Relaxed structures from a DFT study of these cases:
- (2,4-dimethylpentadienyl)(ethylcyclopentadienyl)ruthenium adsorbed on amorphous Al2O3 with 7.2 OH per nm²
- the reaction O-H* + Ru(EtCp)(dmpd) → O-Ru(EtCp)* + Hdmpd (Ru(EtCp)(dmpd) = (2,4-dimethylpentadienyl)(ethylcyclopentadienyl)ruthenium) on amorphous Al2O3 with 7.2 OH per nm²
- the reaction O-H* + Ru(EtCp)(dmpd) → O-Ru(dmpd)* + EtCpH (Ru(EtCp)(dmpd) = (2,4-dimethylpentadienyl)(ethylcyclopentadienyl)ruthenium) on amorphous Al2O3 with 7.2 OH per nm²

They can include metastable forms and reference structures, such as a clean host or a free molecule. Learned potentials proposed many of the starting structures, and made any amorphous part.

A slab (Al36C7H22O61Ru), relaxed in r2SCAN+rVV10 with the first 52 atoms held:
127
Lattice="10.3634 0 0 -0.0736 10.699 0 0 0 32.5" pbc="T T F"
H 0.559 4.656 6
H 9.607 0.713 6.198
H 5.632 10.403 6.731
O 0.467 5.129 6.828
O 9.748 10.666 6.761
H 9.216 6.821 7.071
O 5.081 10.394 7.52
H 5.85 3.325 7.611
H 1.074 0.032 7.696
O 8.667 6.339 7.703
O 9.895 2.857 7.856
O 7.309 9.059 7.923
O 7.394 1.112 8.008
O 5.21 2.731 8.013
O 2.407 3.369 8.13
Al 9.449 4.684 8.081
Al 1.776 5.05 8.104
O 2.843 6.349 8.106
Al 8.641 10.293 8.097
O 1.708 0.529 8.281
Al 1.059 2.227 8.485
Al 5.694 1.061 8.626
O 7.882 4.029 8.639
O 9.609 8.793 8.656
Al 8.473 2.212 8.85
Al 5.698 9.097 8.78
Al 8.071 7.672 8.858
O 3.776 9.044 9.201
Al 3.864 3.176 9.336
O 0.419 4.942 9.326
O 9.387 0.712 9.424
Al 3.141 7.388 9.432
O 4.031 1.361 9.509
O 6.329 7.542 9.528
Al 2.936 10.63 9.5
O 5.972 10.427 9.972
Al 6.879 4.149 10.114
O 0.801 2.328 10.245
O 5.134 4.168 10.174
Al 10.305 8.272 10.16
O 1.593 7.613 10.329
O 9.011 7.104 10.36
O 7.605 2.534 10.503
O 2.728 4.054 10.619
Al 0.226 0.58 10.739
O 4.096 6.629 10.674
Al 0.954 4.024 10.782
O 1.936 10.629 10.955
O 7.274 5.504 11.122
Al 5.875 6.843 11.183
O 9.971 9.604 11.252
Al 4.009 4.947 11.604
Al 5.885 10.13 11.643
Al 8.893 5.935 11.697
O 10.053 4.562 11.939
Al 8.024 1.821 12.084
Al 1.994 7.275 12.084
O 9.736 1.311 12.214
O 6.363 8.45 12.187
O 4.387 10.546 12.506
O 6.865 0.586 12.579
O 2.488 5.656 12.572
O 5.235 5.953 12.621
O 0.279 7.425 12.659
Al 2.548 10.411 12.696
O 4.535 3.523 12.757
Al 10.1 9.126 12.897
O 2.736 8.547 13.067
O 7.663 3.15 13.158
O 2.346 1.417 13.369
O 8.611 5.93 13.507
O 0.87 10.241 13.535
Al 0.373 1.214 13.741
Al 6.043 3.367 13.737
Al 9.669 4.355 13.806
Al 3.498 2.606 13.862
Al 7.068 8.497 13.865
O 8.815 8.599 13.937
Al 5.348 0.226 14.038
O 0.351 2.949 14.204
Al 2.261 5.371 14.316
Al 5.119 6.147 14.325
O 0.543 5.521 14.539
Al 9.953 7.044 14.452
O 5.113 1.929 14.568
H 1.227 3.261 14.607
O 2.689 3.786 14.821
O 6.484 7.142 14.802
O 6.603 9.969 14.754
O 6.047 4.717 14.903
O 3.489 6.588 14.883
Al 2.837 8.353 14.938
O 3.881 10.005 14.922
O 9.4 0.965 14.969
Al 7.644 5.641 15.088
O 0.971 8.06 15.165
O 8.645 4.146 15.34
Al 8.038 0.032 15.656
Al 8.925 2.493 15.941
O 8.846 6.757 15.941
H 3.901 10.108 15.889
H 0.797 8.419 16.044
O 7.384 1.591 16.221
H 8.555 7.61 16.327
O 2.985 8.608 16.699
Ru 5.503 2.208 16.796
O 8.439 9.459 16.755
H 3.816 4.491 17.056
H 2.64 2.09 17.3
O 9.991 2.496 17.294
H 2.963 7.846 17.276
C 4.201 3.655 17.619
H 8.891 9.713 17.561
C 3.589 2.379 17.731
H 10.249 3.331 17.682
H 5.787 9.838 17.868
H 3.358 10.393 18.189
C 5.456 3.611 18.332
H 6.167 4.422 18.412
C 4.467 1.521 18.489
C 4.187 0.104 18.863
C 5.611 2.305 18.886
C 5.337 9.894 18.862
H 5.057 8.882 19.156
H 6.46 1.955 19.454
H 6.104 10.244 19.556
H 3.735 0.112 19.864

A slab (Al36C7H22O61Ru), relaxed in r2SCAN+rVV10 with the first 52 atoms held:
127
Lattice="10.3634 0 0 -0.0736 10.699 0 0 0 32.5" pbc="T T F"
H 0.559 4.656 6
H 9.607 0.713 6.198
H 5.632 10.403 6.731
O 0.467 5.129 6.828
O 9.748 10.666 6.761
H 9.216 6.821 7.071
O 5.081 10.394 7.52
H 5.85 3.325 7.611
H 1.074 0.032 7.696
O 8.667 6.339 7.703
O 9.895 2.857 7.856
O 7.309 9.059 7.923
O 7.394 1.112 8.008
O 5.21 2.731 8.013
O 2.407 3.369 8.13
Al 9.449 4.684 8.081
Al 1.776 5.05 8.104
O 2.843 6.349 8.106
Al 8.641 10.293 8.097
O 1.708 0.529 8.281
Al 1.059 2.227 8.485
Al 5.694 1.061 8.626
O 7.882 4.029 8.639
O 9.609 8.793 8.656
Al 8.473 2.212 8.85
Al 5.698 9.097 8.78
Al 8.071 7.672 8.858
O 3.776 9.044 9.201
Al 3.864 3.176 9.336
O 0.419 4.942 9.326
O 9.387 0.712 9.424
Al 3.141 7.388 9.432
O 4.031 1.361 9.509
O 6.329 7.542 9.528
Al 2.936 10.63 9.5
O 5.972 10.427 9.972
Al 6.879 4.149 10.114
O 0.801 2.328 10.245
O 5.134 4.168 10.174
Al 10.305 8.272 10.16
O 1.593 7.613 10.329
O 9.011 7.104 10.36
O 7.605 2.534 10.503
O 2.728 4.054 10.619
Al 0.226 0.58 10.739
O 4.096 6.629 10.674
Al 0.954 4.024 10.782
O 1.936 10.629 10.955
O 7.274 5.504 11.122
Al 5.875 6.843 11.183
O 9.971 9.604 11.252
Al 4.009 4.947 11.604
Al 5.887 10.122 11.637
Al 8.894 5.937 11.698
O 10.056 4.564 11.942
Al 8.018 1.82 12.085
Al 1.992 7.273 12.085
O 9.733 1.314 12.213
O 6.368 8.446 12.185
O 4.386 10.541 12.485
O 6.862 0.58 12.577
O 2.489 5.655 12.577
O 5.235 5.954 12.626
O 0.273 7.421 12.656
Al 2.549 10.41 12.697
O 4.531 3.527 12.754
Al 10.102 9.124 12.897
O 2.725 8.548 13.069
O 7.652 3.148 13.158
O 2.34 1.42 13.362
O 8.612 5.931 13.509
O 0.866 10.244 13.541
Al 0.368 1.218 13.736
Al 6.036 3.369 13.739
Al 9.68 4.365 13.809
Al 3.493 2.608 13.855
Al 7.07 8.492 13.863
O 8.816 8.6 13.942
Al 5.352 0.224 14.014
O 0.354 2.952 14.209
Al 2.268 5.375 14.324
Al 5.112 6.148 14.332
O 5.109 1.923 14.544
O 0.549 5.53 14.545
Al 9.949 7.047 14.456
H 1.231 3.263 14.609
O 6.599 9.964 14.747
O 2.697 3.789 14.827
O 6.485 7.138 14.801
O 6.037 4.712 14.916
O 3.484 6.604 14.888
Al 2.834 8.367 14.947
O 3.874 10.011 14.888
O 9.386 0.972 14.96
Al 7.637 5.64 15.087
O 0.958 8.07 15.173
O 8.645 4.151 15.334
Al 8.023 0.039 15.651
H 3.89 10.185 15.845
Al 8.906 2.497 15.925
O 8.841 6.754 15.945
H 0.719 8.564 15.967
O 7.36 1.605 16.203
H 8.551 7.602 16.337
O 2.989 8.665 16.7
Ru 5.409 1.987 16.776
O 8.441 9.488 16.768
H 2.493 2.166 17.005
O 9.954 2.478 17.294
H 2.754 7.958 17.301
C 3.413 2.107 17.569
H 8.9 9.766 17.563
H 10.205 3.304 17.706
H 4.012 4.247 17.755
H 3.669 10.599 17.829
C 4.079 0.917 18.002
C 4.209 3.21 17.986
C 5.266 1.279 18.747
C 5.34 2.706 18.736
H 6.229 10.142 18.709
H 8.058 1.295 18.787
H 6.125 3.304 19.174
C 6.21 0.308 19.376
C 7.587 0.882 19.682
H 8.242 0.111 20.091
H 5.678 10.629 20.298
H 7.527 1.681 20.424

A slab (Al36C7H24O61Ru), relaxed in r2SCAN+rVV10 with the first 52 atoms held:
129
Lattice="10.3634 0 0 -0.0736 10.699 0 0 0 32.5" pbc="T T F"
H 0.559 4.656 6
H 9.607 0.713 6.199
H 5.632 10.403 6.731
O 0.467 5.129 6.829
O 9.748 10.666 6.761
H 9.216 6.821 7.071
O 5.081 10.394 7.52
H 5.85 3.325 7.611
H 1.074 0.032 7.696
O 8.667 6.339 7.703
O 9.895 2.857 7.856
O 7.309 9.059 7.923
O 7.394 1.112 8.008
O 5.21 2.731 8.013
O 2.407 3.369 8.13
Al 9.449 4.684 8.081
Al 1.776 5.05 8.104
O 2.843 6.349 8.106
Al 8.641 10.293 8.097
O 1.708 0.529 8.281
Al 1.059 2.227 8.485
Al 5.694 1.061 8.626
O 7.882 4.029 8.639
O 9.609 8.793 8.656
Al 8.473 2.212 8.85
Al 5.698 9.097 8.78
Al 8.071 7.672 8.858
O 3.776 9.044 9.201
Al 3.864 3.176 9.336
O 0.419 4.942 9.326
O 9.387 0.712 9.424
Al 3.141 7.388 9.432
O 4.031 1.361 9.509
O 6.329 7.542 9.528
Al 2.936 10.63 9.5
O 5.972 10.427 9.972
Al 6.879 4.149 10.114
O 0.801 2.328 10.245
O 5.134 4.168 10.174
Al 10.305 8.272 10.16
O 1.593 7.613 10.329
O 9.011 7.104 10.36
O 7.605 2.534 10.503
O 2.728 4.054 10.619
Al 0.226 0.58 10.739
O 4.096 6.629 10.674
Al 0.954 4.024 10.781
O 1.936 10.629 10.955
O 7.274 5.504 11.122
Al 5.875 6.843 11.183
O 9.971 9.604 11.252
Al 4.009 4.947 11.604
Al 5.891 10.123 11.641
Al 8.891 5.933 11.698
O 10.052 4.544 11.951
Al 8.016 1.816 12.087
Al 1.988 7.266 12.083
O 9.746 1.329 12.214
O 6.371 8.447 12.189
O 4.391 10.535 12.494
O 6.9 0.547 12.573
O 2.473 5.647 12.57
O 5.236 5.969 12.62
O 0.265 7.423 12.665
Al 2.555 10.391 12.694
O 4.511 3.566 12.771
Al 10.091 9.125 12.896
O 2.731 8.532 13.06
O 7.629 3.117 13.184
O 2.304 1.427 13.326
O 8.609 5.929 13.506
O 0.878 10.22 13.536
Al 0.402 1.202 13.713
Al 3.486 2.59 13.832
Al 6.008 3.33 13.785
Al 9.671 4.359 13.805
Al 7.06 8.505 13.867
Al 5.325 0.224 14.049
O 8.81 8.621 13.961
Al 2.266 5.363 14.319
Al 5.126 6.143 14.325
O 0.297 2.911 14.351
O 5.061 1.906 14.502
O 0.542 5.504 14.532
Al 9.955 7.034 14.453
H 1.245 3.254 14.661
O 2.615 3.74 14.801
O 6.489 7.146 14.804
O 6.609 9.988 14.781
O 9.413 0.912 14.937
O 6.042 4.715 14.916
O 3.494 6.579 14.87
Al 2.833 8.339 14.937
O 3.851 9.985 14.893
Al 7.637 5.629 15.088
O 0.977 8.023 15.178
O 8.65 4.141 15.335
Al 8.035 10.655 15.643
Al 9.161 2.517 15.851
O 8.852 6.74 15.939
H 3.786 10.208 15.856
H 0.923 8.126 16.139
O 7.611 1.57 16.344
H 8.557 7.586 16.332
O 2.887 8.482 16.733
O 8.424 9.422 16.807
H 1.669 1.01 17.054
H 3.369 1.631 17.113
H 7 1.755 17.058
H 5.109 0.969 17.273
O 10.087 2.51 17.301
H 0.297 3.25 17.501
H 9.018 9.64 17.526
H 5.937 10.094 17.471
C 2.636 0.959 17.554
C 5.187 0.023 17.808
Ru 3.29 9.769 18.011
H 0.41 0.646 18.975
C 2.548 0.792 18.982
C 4.839 10.639 19.219
H 6.278 9.092 19.575
C 3.689 0.425 19.744
C 1.218 0.834 19.681
H 1.037 1.837 20.08
C 5.774 9.889 20.125
H 1.168 0.123 20.509
H 6.551 10.561 20.503
H 3.501 0.188 20.788
H 5.256 9.453 20.98

A slab (Al36C7H24O61Ru), relaxed in r2SCAN+rVV10 with the first 52 atoms held:
129
Lattice="10.3634 0 0 -0.0736 10.699 0 0 0 32.5" pbc="T T F"
H 0.559 4.656 6
H 9.607 0.713 6.198
H 5.632 10.403 6.731
O 0.467 5.129 6.828
O 9.748 10.666 6.761
H 9.216 6.821 7.071
O 5.081 10.394 7.52
H 5.85 3.325 7.611
H 1.074 0.032 7.696
O 8.667 6.339 7.703
O 9.895 2.857 7.856
O 7.309 9.059 7.923
O 7.394 1.112 8.008
O 5.21 2.731 8.013
O 2.407 3.369 8.13
Al 9.449 4.684 8.081
Al 1.776 5.05 8.104
O 2.843 6.349 8.106
Al 8.641 10.293 8.097
O 1.708 0.529 8.281
Al 1.059 2.227 8.485
Al 5.694 1.061 8.626
O 7.882 4.029 8.639
O 9.609 8.793 8.656
Al 8.473 2.212 8.85
Al 5.698 9.097 8.78
Al 8.071 7.672 8.858
O 3.776 9.044 9.201
Al 3.864 3.176 9.336
O 0.419 4.942 9.326
O 9.387 0.712 9.424
Al 3.141 7.388 9.432
O 4.031 1.361 9.509
O 6.329 7.542 9.528
Al 2.936 10.63 9.5
O 5.972 10.427 9.972
Al 6.879 4.149 10.114
O 0.801 2.328 10.245
O 5.134 4.168 10.174
Al 10.305 8.272 10.16
O 1.593 7.613 10.329
O 9.011 7.104 10.36
O 7.605 2.534 10.503
O 2.728 4.054 10.619
Al 0.226 0.58 10.739
O 4.096 6.629 10.674
Al 0.954 4.024 10.781
O 1.936 10.629 10.955
O 7.274 5.504 11.122
Al 5.875 6.843 11.183
O 9.971 9.604 11.252
Al 4.009 4.947 11.604
Al 5.89 10.122 11.641
Al 8.892 5.935 11.699
O 10.051 4.543 11.95
Al 8.016 1.816 12.087
Al 1.986 7.264 12.083
O 9.745 1.329 12.213
O 6.371 8.447 12.189
O 4.39 10.535 12.493
O 6.895 0.55 12.575
O 2.474 5.647 12.572
O 5.235 5.97 12.621
O 0.26 7.418 12.659
Al 2.556 10.391 12.693
O 4.512 3.565 12.771
Al 10.092 9.122 12.896
O 2.727 8.532 13.059
O 7.632 3.118 13.184
O 2.304 1.426 13.327
O 8.606 5.925 13.507
O 0.878 10.219 13.535
Al 0.403 1.2 13.71
Al 3.487 2.591 13.833
Al 6.009 3.33 13.785
Al 9.665 4.355 13.803
Al 7.06 8.503 13.867
Al 5.331 0.225 14.045
O 8.81 8.616 13.958
O 0.296 2.91 14.347
Al 2.263 5.364 14.321
Al 5.123 6.144 14.326
O 5.063 1.906 14.501
O 0.538 5.499 14.529
Al 9.95 7.029 14.451
H 1.239 3.253 14.659
O 2.618 3.741 14.801
O 6.487 7.146 14.807
O 6.614 9.989 14.78
O 9.412 0.911 14.933
O 6.04 4.715 14.916
O 3.491 6.583 14.874
Al 2.826 8.342 14.936
O 3.859 9.981 14.892
Al 7.635 5.626 15.091
O 0.969 8.02 15.168
O 8.649 4.136 15.339
Al 8.041 10.65 15.645
Al 9.165 2.513 15.851
O 8.849 6.735 15.94
H 3.796 10.204 15.853
H 0.914 8.141 16.127
H 8.559 7.584 16.333
O 7.622 1.562 16.357
O 2.848 8.508 16.731
O 8.441 9.413 16.801
H 1.774 1.125 17.104
H 3.511 1.638 17.138
H 7.028 1.74 17.088
H 5.202 0.878 17.284
O 10.111 2.502 17.29
H 5.947 9.955 17.443
H 0.292 3.259 17.503
H 9.035 9.634 17.52
C 2.743 1.012 17.588
C 5.163 10.62 17.802
Ru 3.29 9.775 18.018
C 2.666 0.842 19.016
H 0.523 0.914 19.034
C 4.897 10.531 19.213
H 6.255 8.904 19.527
C 1.353 0.972 19.737
C 3.788 0.392 19.76
C 5.787 9.706 20.1
H 1.286 1.96 20.206
H 1.241 0.221 20.522
H 6.592 10.325 20.508
H 3.595 0.157 20.803
H 5.24 9.268 20.936

A slab (Al36C14H34O61Ru), relaxed in r2SCAN+rVV10 with the first 52 atoms held:
146
Lattice="10.3634 0 0 -0.0736 10.699 0 0 0 32.5" pbc="T T F"
H 0.559 4.656 6
H 9.607 0.713 6.199
H 5.632 10.403 6.731
O 0.467 5.129 6.829
O 9.748 10.666 6.761
H 9.216 6.821 7.071
O 5.081 10.394 7.52
H 5.85 3.325 7.611
H 1.074 0.032 7.696
O 8.667 6.339 7.703
O 9.895 2.857 7.856
O 7.309 9.059 7.923
O 7.394 1.112 8.008
O 5.21 2.731 8.013
O 2.407 3.369 8.13
Al 9.449 4.684 8.081
Al 1.776 5.05 8.104
O 2.843 6.349 8.106
Al 8.641 10.293 8.097
O 1.708 0.529 8.281
Al 1.059 2.227 8.485
Al 5.694 1.061 8.626
O 7.882 4.029 8.639
O 9.609 8.793 8.656
Al 8.473 2.212 8.85
Al 5.698 9.097 8.78
Al 8.071 7.672 8.858
O 3.776 9.044 9.201
Al 3.864 3.176 9.336
O 0.419 4.942 9.326
O 9.387 0.712 9.424
Al 3.141 7.388 9.432
O 4.031 1.361 9.509
O 6.329 7.542 9.528
Al 2.936 10.63 9.5
O 5.972 10.427 9.972
Al 6.879 4.149 10.114
O 0.801 2.328 10.245
O 5.134 4.168 10.174
Al 10.305 8.272 10.16
O 1.593 7.613 10.329
O 9.011 7.104 10.36
O 7.605 2.534 10.503
O 2.728 4.054 10.619
Al 0.226 0.58 10.739
O 4.096 6.629 10.674
Al 0.954 4.024 10.781
O 1.936 10.629 10.955
O 7.274 5.504 11.122
Al 5.875 6.843 11.183
O 9.971 9.604 11.252
Al 4.009 4.947 11.604
Al 5.886 10.122 11.643
Al 8.893 5.931 11.701
O 10.055 4.546 11.951
Al 8.018 1.815 12.087
Al 1.991 7.268 12.084
O 9.743 1.324 12.21
O 6.37 8.45 12.194
O 4.388 10.529 12.506
O 6.889 0.553 12.578
O 2.482 5.652 12.574
O 5.235 5.97 12.619
O 0.271 7.42 12.664
Al 2.549 10.399 12.691
O 4.519 3.564 12.751
Al 10.093 9.121 12.897
O 2.731 8.537 13.067
O 7.644 3.129 13.173
O 2.31 1.423 13.326
O 8.613 5.916 13.514
O 0.87 10.226 13.541
Al 0.383 1.205 13.72
Al 3.496 2.589 13.816
Al 6.018 3.336 13.758
Al 9.666 4.346 13.812
Al 7.065 8.507 13.873
Al 5.346 0.232 14.048
O 8.814 8.603 13.952
O 0.315 2.916 14.32
Al 2.268 5.354 14.317
Al 5.13 6.141 14.321
O 5.077 1.915 14.477
O 0.546 5.502 14.536
Al 9.959 7.03 14.454
H 1.245 3.247 14.64
O 2.648 3.742 14.796
O 6.491 7.143 14.805
O 6.618 9.988 14.794
O 9.375 0.941 14.93
O 6.047 4.711 14.903
O 3.497 6.572 14.884
Al 2.844 8.335 14.934
O 3.878 9.99 14.916
Al 7.642 5.625 15.098
O 0.985 8.034 15.175
O 8.649 4.126 15.354
Al 8.025 10.67 15.677
Al 9.12 2.502 15.915
O 8.858 6.735 15.943
H 3.89 10.08 15.884
H 0.865 8.282 16.1
H 8.577 7.588 16.336
O 7.595 1.547 16.426
H 5.099 3.001 16.545
O 2.981 8.593 16.708
O 8.515 9.411 16.78
H 7.005 1.664 17.201
H 5.221 6.209 17.249
O 10.141 2.484 17.299
H 3.144 7.83 17.263
H 0.412 3.186 17.444
H 2.94 1.641 17.464
C 4.711 3.026 17.548
H 9.102 9.653 17.499
H 7.039 4.469 17.75
H 4.945 9.961 17.696
C 3.558 2.324 18.03
H 6.655 6.929 17.999
C 5.831 6.23 18.156
H 6.636 10.163 18.302
C 6.332 4.826 18.507
C 5.59 10.389 18.461
C 5.202 3.852 18.611
H 7.899 0.673 19.027
H 5.205 6.63 18.957
H 3.104 9.691 19.09
Ru 5.32 1.714 19.187
C 3.336 2.719 19.38
H 6.888 4.859 19.449
C 7.459 1.518 19.541
H 8.093 2.401 19.5
C 4.348 3.657 19.735
C 5.024 10.35 19.772
H 2.541 2.365 20.018
C 3.7 9.675 20.004
H 3.86 8.623 20.267
H 4.464 4.133 20.699
C 6.738 1.33 20.759
H 3.134 10.142 20.812
C 5.689 0.365 20.858
H 7.288 3.227 21.593
H 5.129 0.363 21.789
C 6.972 2.24 21.935
H 7.776 1.843 22.562
H 6.081 2.352 22.554
